Relaxed structures from a DFT study of interstitial H near the interface of amorphous Al2O3 on amorphous InGa3Zn2O8

They can include metastable forms and reference structures, such as a clean host or a free molecule. Learned potentials proposed many of the starting structures, and made any amorphous part.

A periodic cell (Al52Ga30HIn10O158Zn20, charge -1), relaxed in r2SCAN:
271
Lattice="11 0 0 0 11 0 0 0 25.3497" pbc="T T T"
Ga 8.392 3.94 0.203
O 7.851 9.332 0.217
O 0.29 9.898 0.265
In 2.529 3.914 0.43
Zn 3.59 0.763 0.641
Zn 7.517 0.291 0.679
O 5.6 7.138 0.738
Ga 9.586 9.076 0.906
Ga 5.615 5.149 0.961
O 9.025 5.511 1.035
Ga 3.495 7.307 1.044
O 5.585 3.01 1.086
O 3.751 5.431 1.196
O 1.521 7.704 1.19
In 0.003 6.183 1.272
O 8.932 2.865 1.611
O 0.303 1.008 1.723
O 2.889 2.297 1.684
Zn 10.873 2.898 1.712
O 3.219 10.263 1.744
Zn 1.438 9.649 1.878
O 8.958 10.541 2.114
O 6.24 0.324 2.164
O 0.806 4.463 2.338
O 9.808 7.796 2.317
O 6.674 4.91 2.466
Ga 6.013 2.089 2.559
Zn 8.156 6.392 2.646
O 3.778 8.005 2.815
Ga 10.283 0.362 3.11
Zn 8.347 3.857 3.156
O 7.167 7.975 3.169
H 4.942 6.155 3.255
Ga 3.763 9.938 3.449
In 7.269 10.014 3.44
Ga 2.832 2.067 3.471
O 0.353 9.811 3.567
Ga 5.467 7.615 3.656
O 4.653 2.635 3.831
Zn 5.109 4.68 3.796
O 7.24 2.392 3.929
O 0.909 6.726 3.866
Ga 10.642 8.056 3.952
Ga 1.276 4.833 4.097
O 2.874 0.412 4.225
O 10.056 1.733 4.335
O 8.752 5.326 4.308
O 5.35 9.655 4.34
Zn 2.739 7.153 4.379
O 1.734 2.962 4.6
O 3.096 5.243 4.779
O 8.562 10.656 4.946
O 2.824 8.944 5.138
Zn 1.503 10.409 5.097
Ga 8.333 1.53 5.181
Ga 5.517 2.496 5.515
O 5.088 7.37 5.457
O 5.965 4.314 5.578
O 10.037 8.025 5.66
Zn 10.75 2.884 5.801
O 0.501 4.707 5.848
O 6.658 1.191 6.132
In 7.875 5.053 6.19
Ga 4.397 8.917 6.154
Zn 4.779 5.782 6.394
O 8.773 2.902 6.459
In 2.454 3.897 6.52
Zn 10.752 6.344 6.586
O 4.107 2.505 6.739
In 9.119 9.611 6.697
O 0.471 10.341 6.673
O 4.516 10.509 7.088
O 7.109 9.212 7.306
O 0.992 2.442 7.44
Ga 6.316 10.849 7.384
O 9.188 5.818 7.529
O 1.309 7.096 7.51
O 6.29 6.033 7.67
Ga 0.828 8.794 7.743
Zn 1.545 0.572 7.766
O 3.628 5.109 7.8
O 4.116 8.145 7.979
O 8.884 0.314 8.069
Ga 4.482 1.964 8.45
In 8.05 2.257 8.423
O 10.102 8.917 8.51
O 6.153 1.192 8.716
Zn 2.866 6.723 8.717
In 6.157 7.855 8.791
O 1.957 9.721 8.821
Ga 3.845 9.872 8.85
O 3.183 0.822 8.981
Ga 5.454 4.863 8.957
O 7.13 4.009 9.099
Ga 0.37 2.76 9.181
Zn 8.762 5.145 9.259
O 9.653 3.254 9.507
O 4.53 3.325 9.688
O 5.501 9.728 9.73
O 0.219 0.937 9.777
O 1.618 3.976 9.815
Ga 9.6 10.933 9.766
Ga 9.492 7.931 9.925
O 4.878 6.316 10.001
O 7.765 7.361 10.007
Zn 1.863 0.126 10.392
O 10.033 6.252 10.41
Zn 6.349 0.263 10.575
O 8.229 0.995 10.579
O 2.068 6.977 10.604
Ga 3.091 3.373 10.81
O 9.814 9.492 11.009
In 0.748 5.426 11.154
O 2.987 9.827 11.243
O 2.469 1.794 11.557
In 9.154 2.585 11.635
Zn 7.887 6.311 11.73
Ga 4.481 6.369 11.789
Ga 2.211 8.315 11.885
O 10.995 3.538 11.99
O 3.522 4.7 12.046
O 5.331 1.04 12.053
O 8.234 4.454 12.142
Zn 3.688 0.183 12.475
O 6.123 6.87 12.451
O 10.308 1.09 12.841
Ga 1.085 1.568 12.812
Ga 9.876 9.119 12.851
O 3.526 7.506 12.958
O 8.544 7.829 12.983
O 0.665 8.353 13.007
O 0.635 5.658 13.28
Ga 6.197 1.87 13.4
O 1.991 0.06 13.474
Ga 6.783 8.235 13.543
O 8.04 2.119 13.621
O 5.997 3.682 13.661
Al 0.085 4.064 13.705
Zn 4.115 4.13 13.755
Al 7.841 4.085 13.823
O 6.603 10.032 13.765
O 1.316 2.856 14.069
Al 0.729 7.071 14.273
O 9.737 10.026 14.446
Ga 9.463 0.945 14.585
O 9.565 4.029 14.595
O 7.527 5.6 14.786
Al 3.779 7.508 14.804
O 4.236 5.71 14.996
O 5.54 1.358 15.108
O 5.8 7.616 15.087
O 3.415 9.309 15.073
Al 2.049 10.476 15.117
O 2.129 6.801 15.251
O 10.373 7.283 15.342
Al 6.508 10.842 15.299
O 3.329 3.433 15.493
Al 5.907 5.789 15.609
Al 8.809 6.493 15.72
Al 1.493 2.516 15.836
O 8.096 0.373 15.903
O 10.578 1.904 15.891
Al 2.586 5.136 15.866
O 2.338 0.961 16.014
Al 9.993 8.998 15.959
O 0.733 9.654 16.019
O 0.892 4.289 16.083
O 8.304 8.214 16.076
Al 4.834 2.698 16.151
Al 9.884 3.573 16.386
O 5.867 4.125 16.465
O 5.79 9.805 16.503
Al 6.636 8.212 16.73
Al 4.124 9.368 16.718
O 8.167 2.87 16.938
O 9.054 5.183 16.922
O 4.12 7.657 16.997
O 6.747 6.37 17.167
Al 7.388 4.419 17.351
Al 8.055 1.21 17.47
O 4.402 1.945 17.643
O 2.72 5.316 17.608
O 2.969 10.205 17.624
O 1.641 2.533 17.784
Al 1.223 9.623 17.752
Al 2.776 1.028 17.902
Al 2.964 6.988 18.142
O 10.273 9.114 18.066
O 10.401 3.461 18.203
Al 1.268 4.349 18.225
O 1.494 7.959 18.213
O 6.629 0.606 18.313
O 9.456 0.812 18.471
Al 0.02 1.801 18.536
O 0.207 5.74 18.543
O 6.942 8.536 18.454
O 0.984 0.198 18.573
Al 9.564 5.058 18.949
Al 7.343 6.832 18.927
Al 10.85 7.432 18.94
O 7.609 4.778 19.071
O 9.089 6.869 19.083
Al 5.234 1.546 19.191
Al 9.556 10.241 19.325
Al 6.471 10.052 19.386
O 3.496 0.926 19.642
O 4.812 9.337 19.628
O 3.55 6.81 19.772
O 1.944 4.251 20.013
O 6.071 2.894 20.101
O 6.048 6.43 20.073
O 0.55 1.876 20.249
O 8.064 10.075 20.209
Al 1.077 0.129 20.467
Al 6.233 4.685 20.505
O 5.806 0.446 20.598
Al 4.996 7.82 20.632
O 2.199 9.718 20.559
Al 3.868 10.459 20.648
O 9.883 4.692 20.669
O 0.293 7.478 20.659
Al 3.019 5.476 20.773
O 10.537 10.289 20.757
Al 1.389 3.04 21.204
O 4.45 4.578 21.328
Al 6.663 1.793 21.462
Al 0.146 5.811 21.538
Al 1.833 8.132 21.523
O 6.353 8.584 21.571
O 8.341 2.317 21.948
O 1.907 6.233 21.911
O 3.691 8.184 21.889
Al 7.72 9.551 21.874
O 7.278 4.859 22.005
Al 8.958 4.18 22.126
O 2.772 2.419 22.177
O 1.108 0.364 22.255
O 0.525 3.983 22.385
O 3.999 10.902 22.446
Al 4.196 3.38 22.614
Al 10.729 10.15 22.589
O 9.196 9.025 22.709
O 7.191 0.07 22.817
O 5.696 2.453 22.797
O 9.882 6.022 22.769
Al 2.575 0.816 23.017
O 0.93 8.803 23.029
Al 8.534 1.335 23.448
Al 6.655 5.719 23.436
O 5.079 6.333 23.394
Al 4.282 7.848 23.49
Al 5.458 10.73 23.482
Al 9.324 7.447 23.562
O 10.035 0.454 23.849
O 9.328 3.74 23.905
O 7.647 7.072 24.038
Al 0.097 3.984 24.066
O 5.464 9.079 24.123
O 4.054 3.46 24.36
O 2.145 0.587 24.669
Al 5.737 2.533 24.701
O 2.979 7.977 24.664
O 5.148 0.804 24.826
O 7.569 1.859 24.835
O 6.7 4.509 24.793
Al 1.145 8.365 24.782
O 0.995 5.181 24.99
O 10.353 7.713 24.979
O 0.531 2.614 25.084
Al 6.643 8.147 25.078
Al 0.443 0.772 25.227

A periodic cell (Al52Ga30HIn10O158Zn20, net moment 1 μB), relaxed in r2SCAN:
271
Lattice="11 0 0 0 11 0 0 0 25.3497" pbc="T T T"
Ga 8.383 3.97 0.156
O 7.894 9.257 0.35
O 0.295 9.886 0.271
In 2.535 3.922 0.397
Zn 3.49 0.723 0.672
O 5.649 7.175 0.786
Ga 9.607 9.046 0.891
H 5.899 0.332 1.04
Ga 5.544 5.227 0.951
Ga 3.438 7.343 0.995
Zn 8.227 1.011 1.052
O 3.69 5.477 1.125
O 5.757 3.197 1.174
O 8.975 5.436 1.158
In 0 6.188 1.232
O 1.527 7.72 1.179
O 9.014 2.79 1.516
O 2.975 2.328 1.683
Zn 0.02 2.862 1.688
O 3.325 10.11 1.694
O 0.353 0.974 1.758
O 6.368 0.462 1.922
Zn 1.467 9.676 1.89
O 9.056 10.626 2.141
O 0.761 4.486 2.335
O 9.9 7.796 2.327
Ga 5.96 2.172 2.627
O 5.999 5.444 2.795
Zn 8.347 6.34 2.791
O 3.939 7.821 2.762
O 7.308 7.921 3.137
Ga 5.64 7.245 3.242
Ga 10.378 0.354 3.257
Zn 8.792 3.543 3.303
In 7.372 9.944 3.32
Ga 3.862 9.844 3.43
Ga 2.797 2.022 3.468
O 0.445 9.808 3.617
O 7.356 2.269 3.783
O 4.637 2.506 3.895
O 1.024 6.747 3.876
Zn 4.79 4.578 3.981
Ga 10.749 8.057 3.962
O 2.853 0.336 4.08
Ga 1.28 4.843 4.083
O 5.511 9.86 4.242
O 10.005 1.89 4.269
O 8.735 5.14 4.282
Zn 2.861 7.165 4.387
O 1.745 2.979 4.567
O 3.122 5.229 4.711
O 8.7 10.649 4.853
O 3.103 8.947 5.043
O 5.227 7.23 5.1
Ga 8.277 1.465 5.222
Zn 1.7 10.306 5.178
Ga 5.413 2.377 5.642
O 5.903 4.175 5.626
O 10.022 7.957 5.615
O 0.506 4.723 5.812
Zn 10.672 2.941 5.871
Ga 4.877 8.913 5.93
O 6.641 1.117 6.126
In 7.795 4.962 6.193
Zn 4.785 5.928 6.403
O 8.733 2.833 6.487
In 2.407 3.906 6.563
Zn 10.733 6.32 6.623
In 9.01 9.473 6.625
O 0.573 10.299 6.679
O 3.95 2.418 6.75
O 4.599 10.489 6.948
O 6.934 9.072 7.006
O 0.918 2.494 7.428
O 9.164 5.724 7.48
O 1.306 7.07 7.486
Ga 6.386 10.799 7.532
O 6.309 5.977 7.616
Zn 1.479 0.639 7.71
O 3.643 5.126 7.74
O 4.249 8.044 7.736
Ga 0.824 8.769 7.78
O 8.561 0.134 8.04
Ga 4.378 1.917 8.465
In 7.991 2.252 8.478
O 10.062 8.923 8.475
Ga 3.859 9.784 8.563
O 6.079 1.253 8.724
Zn 2.886 6.76 8.691
In 6.172 7.785 8.753
O 3.101 0.696 8.858
Ga 5.416 4.824 8.929
O 2.055 9.44 8.924
O 7.098 4.021 9.149
Ga 0.336 2.732 9.21
Zn 8.746 5.149 9.26
O 9.617 3.22 9.513
O 5.573 9.774 9.47
O 0.194 0.826 9.607
O 4.448 3.305 9.657
Ga 9.531 10.867 9.7
O 1.597 3.955 9.79
O 4.862 6.313 9.943
Ga 9.504 7.91 9.928
O 7.784 7.297 9.957
O 10.097 6.239 10.325
Zn 1.864 10.99 10.316
O 8.205 0.988 10.525
Zn 6.286 0.278 10.561
O 2.178 6.924 10.645
Ga 3.044 3.346 10.824
O 9.788 9.468 10.992
In 0.773 5.42 11.147
O 3.001 9.822 11.319
O 2.404 1.739 11.487
In 9.121 2.571 11.636
Zn 7.808 6.296 11.728
Ga 4.391 6.381 11.735
Ga 2.205 8.315 11.904
O 5.3 1.047 12.044
O 10.984 3.517 11.961
O 3.502 4.678 12.037
O 8.232 4.463 12.145
O 6.053 6.907 12.387
Zn 3.651 0.2 12.499
O 10.279 1.08 12.822
Ga 1.058 1.554 12.792
Ga 9.846 9.096 12.842
O 3.492 7.482 12.986
O 8.496 7.822 12.957
O 0.635 8.328 12.992
O 0.629 5.638 13.271
Ga 6.177 1.874 13.394
O 1.957 0.073 13.497
Ga 6.734 8.237 13.516
O 8.023 2.115 13.612
O 5.989 3.686 13.658
Al 0.064 4.045 13.674
Zn 4.112 4.147 13.753
Al 7.832 4.084 13.824
O 6.577 10.036 13.754
O 1.297 2.845 14.058
Al 0.72 7.051 14.264
O 9.723 10.015 14.432
Ga 9.454 0.935 14.577
O 9.56 4.021 14.59
O 7.515 5.598 14.785
Al 3.758 7.501 14.815
O 4.224 5.706 15.013
O 5.526 1.36 15.103
O 5.79 7.614 15.079
O 3.39 9.306 15.082
Al 2.028 10.478 15.127
O 2.108 6.791 15.264
O 10.359 7.277 15.325
Al 6.495 10.844 15.289
O 3.316 3.427 15.49
Al 5.897 5.788 15.613
Al 8.797 6.491 15.717
Al 1.488 2.507 15.83
O 8.086 0.368 15.898
O 10.57 1.893 15.889
Al 2.578 5.129 15.873
Al 9.983 8.992 15.94
O 2.334 0.954 16.031
O 0.712 9.658 16.031
O 0.888 4.276 16.11
O 8.3 8.213 16.079
Al 4.822 2.697 16.152
Al 9.886 3.568 16.382
O 5.86 4.122 16.468
O 5.779 9.812 16.501
Al 6.626 8.216 16.719
Al 4.112 9.373 16.715
O 8.165 2.867 16.935
O 9.051 5.181 16.922
O 4.122 7.662 17.003
O 6.742 6.373 17.167
Al 7.384 4.413 17.347
Al 8.059 1.209 17.463
O 2.724 5.314 17.615
O 2.969 10.201 17.648
O 4.398 1.946 17.651
O 1.637 2.525 17.797
Al 1.214 9.622 17.759
Al 2.773 1.025 17.913
Al 2.966 6.987 18.146
O 10.272 9.108 18.093
O 10.393 3.455 18.206
Al 1.268 4.344 18.215
O 1.498 7.96 18.221
O 6.631 0.62 18.325
O 6.943 8.547 18.446
O 9.448 0.804 18.484
Al 0.016 1.798 18.542
O 0.982 0.193 18.591
O 0.211 5.737 18.557
Al 9.564 5.053 18.939
Al 7.344 6.841 18.913
Al 10.848 7.435 18.935
O 7.599 4.771 19.071
O 9.087 6.863 19.084
Al 5.228 1.558 19.199
Al 9.543 10.232 19.339
Al 6.478 10.069 19.359
O 3.504 0.937 19.668
O 4.84 9.352 19.668
O 3.556 6.819 19.783
O 1.963 4.254 20.018
O 6.05 2.91 20.125
O 6.056 6.443 20.073
O 8.046 10.057 20.234
O 0.554 1.88 20.259
Al 1.076 0.136 20.475
Al 6.242 4.701 20.496
O 5.809 0.461 20.621
Al 5.003 7.825 20.643
O 2.22 9.751 20.605
O 9.886 4.688 20.661
O 0.297 7.498 20.654
Al 3.902 10.482 20.687
Al 3.025 5.483 20.783
O 10.531 10.3 20.768
Al 1.402 3.045 21.198
O 4.458 4.599 21.374
Al 6.653 1.819 21.469
Al 0.147 5.828 21.508
Al 1.841 8.141 21.52
O 6.341 8.533 21.662
O 1.904 6.244 21.911
O 3.696 8.199 21.896
Al 7.69 9.542 21.899
O 8.33 2.327 21.972
O 7.268 4.869 22.015
Al 8.962 4.22 22.123
O 2.773 2.43 22.214
O 1.083 0.383 22.28
O 0.535 3.985 22.378
O 4.03 10.929 22.518
Al 4.209 3.378 22.634
Al 10.718 10.151 22.582
O 9.872 6.045 22.726
O 9.188 9.051 22.73
O 5.695 2.425 22.847
O 7.188 0.071 22.869
Al 2.567 0.814 23.017
O 0.917 8.814 23.025
Al 8.497 1.307 23.441
Al 6.647 5.77 23.419
O 5.069 6.374 23.477
Al 9.333 7.459 23.542
Al 4.319 7.916 23.489
Al 5.483 10.786 23.582
O 10.013 0.47 23.898
O 9.35 3.816 23.91
Al 0.114 3.965 24.047
O 7.667 7.083 24.036
O 5.488 9.126 24.196
O 4.096 3.462 24.399
O 2.981 8.03 24.636
O 2.139 0.559 24.672
Al 5.761 2.605 24.749
O 7.597 1.986 24.825
O 6.689 4.582 24.808
Al 1.152 8.379 24.763
O 5.181 0.848 24.984
O 0.986 5.163 24.986
O 10.379 7.671 24.968
O 0.552 2.59 25.075
Al 6.697 8.165 25.107
Al 0.436 0.741 25.214

A periodic cell (Al52Ga30HIn10O158Zn20, net moment 1 μB), relaxed in r2SCAN:
271
Lattice="11 0 0 0 11 0 0 0 25.3497" pbc="T T T"
O 7.878 9.394 0.088
Ga 8.377 3.844 0.207
O 0.244 9.903 0.23
In 2.522 3.919 0.429
Zn 7.516 0.311 0.685
Zn 3.602 0.645 0.665
O 6.072 7.177 0.748
Ga 9.551 9.076 0.874
Ga 5.579 5.194 0.981
O 3.742 5.548 1.024
O 8.897 5.42 1.147
Ga 3.192 7.334 1.092
O 5.771 3.195 1.205
In 10.902 6.153 1.212
O 1.377 7.726 1.212
O 2.976 2.274 1.648
O 9.013 2.774 1.586
H 6.534 7.513 1.564
Zn 10.955 2.827 1.675
O 3.248 10.046 1.691
O 0.336 0.922 1.752
Zn 1.362 9.915 1.889
O 8.919 10.528 2.084
O 6.213 0.328 2.159
O 0.811 4.445 2.26
O 9.767 7.781 2.288
Ga 5.995 2.075 2.615
O 5.911 5.53 2.834
Zn 8.277 6.351 2.793
O 3.898 7.762 2.781
O 7.129 7.947 2.989
Ga 10.184 0.362 3.162
Zn 8.73 3.595 3.279
Ga 2.787 1.982 3.435
Ga 3.793 9.791 3.426
In 7.228 9.986 3.447
Ga 5.532 7.269 3.554
O 0.308 9.83 3.584
O 0.865 6.691 3.834
O 7.247 2.442 3.906
O 4.603 2.507 3.855
Zn 4.713 4.537 3.93
Ga 10.645 8.066 3.912
Ga 1.205 4.772 4.043
O 2.825 0.294 4.076
O 9.938 1.881 4.249
O 8.682 5.19 4.287
Zn 2.675 7.106 4.396
O 5.37 9.589 4.353
O 1.701 2.911 4.54
O 3.031 5.197 4.623
O 8.645 10.67 4.851
O 2.899 8.883 5.041
Zn 1.548 10.34 5.112
Ga 8.234 1.499 5.198
O 5.101 7.156 5.322
Ga 5.419 2.403 5.572
O 5.852 4.217 5.623
O 9.931 7.976 5.576
O 0.433 4.669 5.772
Zn 10.633 2.872 5.876
O 6.569 1.048 6.025
Ga 4.537 8.82 6.042
In 7.78 4.947 6.197
O 8.671 2.839 6.494
In 2.348 3.836 6.514
Zn 4.755 5.725 6.516
Zn 10.69 6.326 6.534
O 3.974 2.415 6.723
In 9.078 9.564 6.662
O 0.485 10.295 6.659
O 4.486 10.432 7
O 7.039 9.13 7.172
O 0.906 2.419 7.418
O 1.275 7.079 7.398
Ga 6.276 10.787 7.409
O 9.156 5.719 7.471
O 3.456 5.086 7.733
O 6.291 5.915 7.713
Zn 1.494 0.551 7.759
Ga 0.801 8.758 7.752
O 4.165 8.041 7.856
O 8.795 0.239 8.05
Ga 4.411 1.944 8.439
In 8.038 2.216 8.504
O 10.07 8.881 8.482
O 6.107 1.208 8.656
Zn 2.802 6.693 8.666
Ga 3.828 9.799 8.717
In 6.164 7.806 8.773
O 3.136 0.756 8.922
O 1.973 9.586 8.855
Ga 5.573 4.811 9.109
Ga 0.384 2.718 9.205
O 7.203 3.977 9.292
Zn 8.835 5.116 9.254
O 9.674 3.215 9.517
O 5.512 9.74 9.581
O 0.231 0.863 9.707
O 4.513 3.316 9.658
Ga 9.582 10.896 9.742
O 1.624 3.951 9.802
Ga 9.491 7.918 9.935
O 4.892 6.293 10.001
O 7.766 7.339 9.997
Zn 1.878 0.062 10.378
O 10.071 6.242 10.367
Zn 6.309 0.257 10.544
O 8.211 0.991 10.543
O 2.097 6.958 10.583
Ga 3.088 3.366 10.815
O 9.813 9.477 11.001
In 0.768 5.414 11.147
O 3.016 9.813 11.268
O 2.46 1.776 11.527
In 9.138 2.586 11.638
Zn 7.87 6.305 11.733
Ga 4.468 6.373 11.788
Ga 2.21 8.307 11.869
O 5.33 1.042 12.036
O 0.003 3.523 11.978
O 3.53 4.692 12.041
O 8.263 4.471 12.168
O 6.112 6.887 12.442
Zn 3.682 0.189 12.48
O 10.301 1.091 12.831
Ga 1.079 1.58 12.796
Ga 9.879 9.115 12.849
O 3.51 7.493 12.959
O 8.542 7.828 12.979
O 0.666 8.347 12.995
O 0.642 5.654 13.273
Ga 6.198 1.876 13.385
O 1.981 0.076 13.471
Ga 6.784 8.245 13.537
O 8.042 2.125 13.623
O 6.003 3.688 13.654
Al 0.079 4.063 13.686
Zn 4.121 4.136 13.756
Al 7.846 4.088 13.836
O 6.607 10.042 13.76
O 1.311 2.862 14.068
Al 0.738 7.068 14.264
O 9.743 10.028 14.444
Ga 9.472 0.947 14.582
O 9.576 4.04 14.605
O 7.53 5.601 14.801
Al 3.776 7.513 14.796
O 4.24 5.718 14.998
O 5.543 1.369 15.098
O 5.804 7.626 15.086
O 3.415 9.317 15.064
Al 2.046 10.485 15.104
O 2.131 6.807 15.255
O 10.382 7.287 15.335
Al 6.515 10.856 15.29
O 3.332 3.439 15.492
Al 5.908 5.802 15.614
Al 8.82 6.498 15.715
Al 1.502 2.522 15.832
O 8.102 0.384 15.901
O 10.585 1.908 15.898
Al 2.598 5.146 15.871
O 2.344 0.962 16.015
Al 10.002 9 15.951
O 0.742 9.658 16.016
Al 4.841 2.707 16.144
O 0.909 4.296 16.113
O 8.312 8.216 16.078
Al 9.895 3.581 16.388
O 5.868 4.135 16.469
O 5.798 9.825 16.502
Al 6.639 8.225 16.722
Al 4.13 9.383 16.7
O 8.174 2.89 16.939
O 9.064 5.199 16.934
O 4.137 7.676 17.003
O 6.745 6.384 17.177
Al 7.389 4.438 17.349
Al 8.069 1.23 17.459
O 4.407 1.957 17.641
O 2.742 5.33 17.614
O 2.993 10.212 17.638
Al 1.24 9.63 17.742
O 1.655 2.538 17.787
Al 2.785 1.035 17.894
Al 2.985 7.003 18.148
O 10.283 9.119 18.065
O 10.411 3.47 18.202
Al 1.283 4.358 18.206
O 1.512 7.972 18.224
O 6.636 0.645 18.316
O 6.949 8.561 18.447
O 9.465 0.823 18.468
Al 0.033 1.809 18.526
O 0.999 0.201 18.569
O 0.227 5.749 18.559
Al 9.575 5.069 18.929
Al 7.354 6.858 18.919
Al 10.862 7.446 18.932
O 7.604 4.795 19.076
O 9.1 6.882 19.082
Al 5.232 1.583 19.19
Al 6.484 10.092 19.348
Al 9.564 10.251 19.313
O 3.5 0.955 19.653
O 4.847 9.367 19.674
O 3.575 6.832 19.784
O 1.984 4.263 20.021
O 6.034 2.945 20.118
O 6.079 6.474 20.103
O 0.576 1.885 20.24
O 8.063 10.092 20.201
Al 1.102 0.142 20.452
Al 6.26 4.726 20.502
O 5.817 0.492 20.608
O 9.89 4.693 20.647
O 2.232 9.738 20.591
O 0.303 7.491 20.655
Al 5.017 7.853 20.664
O 10.556 10.311 20.737
Al 3.895 10.506 20.661
Al 3.041 5.499 20.785
Al 1.42 3.041 21.193
O 4.48 4.662 21.431
Al 6.659 1.85 21.459
Al 0.174 5.798 21.487
Al 1.836 8.139 21.52
O 6.352 8.599 21.665
O 8.339 2.352 21.945
O 1.911 6.237 21.913
O 3.692 8.161 21.924
Al 7.718 9.594 21.864
O 7.284 4.872 22.017
Al 8.982 4.213 22.119
O 2.788 2.446 22.219
O 1.113 0.389 22.255
O 0.526 3.96 22.368
O 4.012 10.943 22.469
Al 10.731 10.183 22.557
Al 4.212 3.4 22.65
O 9.932 6.001 22.737
O 9.215 9.07 22.669
O 7.203 0.106 22.845
O 5.707 2.466 22.831
Al 2.574 0.83 23.03
O 0.903 8.813 23.022
Al 8.53 1.374 23.442
Al 6.683 5.744 23.439
Al 9.405 7.471 23.451
Al 4.243 7.94 23.545
Al 5.469 10.834 23.507
O 5.177 6.505 23.666
O 10.034 0.494 23.834
O 9.335 3.755 23.915
O 7.74 7.093 23.885
Al 0.104 3.968 24.042
O 5.413 9.185 24.165
O 4.099 3.499 24.41
O 2.15 0.551 24.685
O 2.918 8.033 24.701
Al 5.757 2.619 24.754
O 6.7 4.553 24.814
Al 6.737 8.215 24.805
Al 1.083 8.403 24.782
O 5.174 0.886 24.892
O 7.582 1.929 24.853
O 0.975 5.171 24.979
O 10.323 7.691 24.953
O 0.554 2.593 25.068
Al 0.424 0.758 25.181
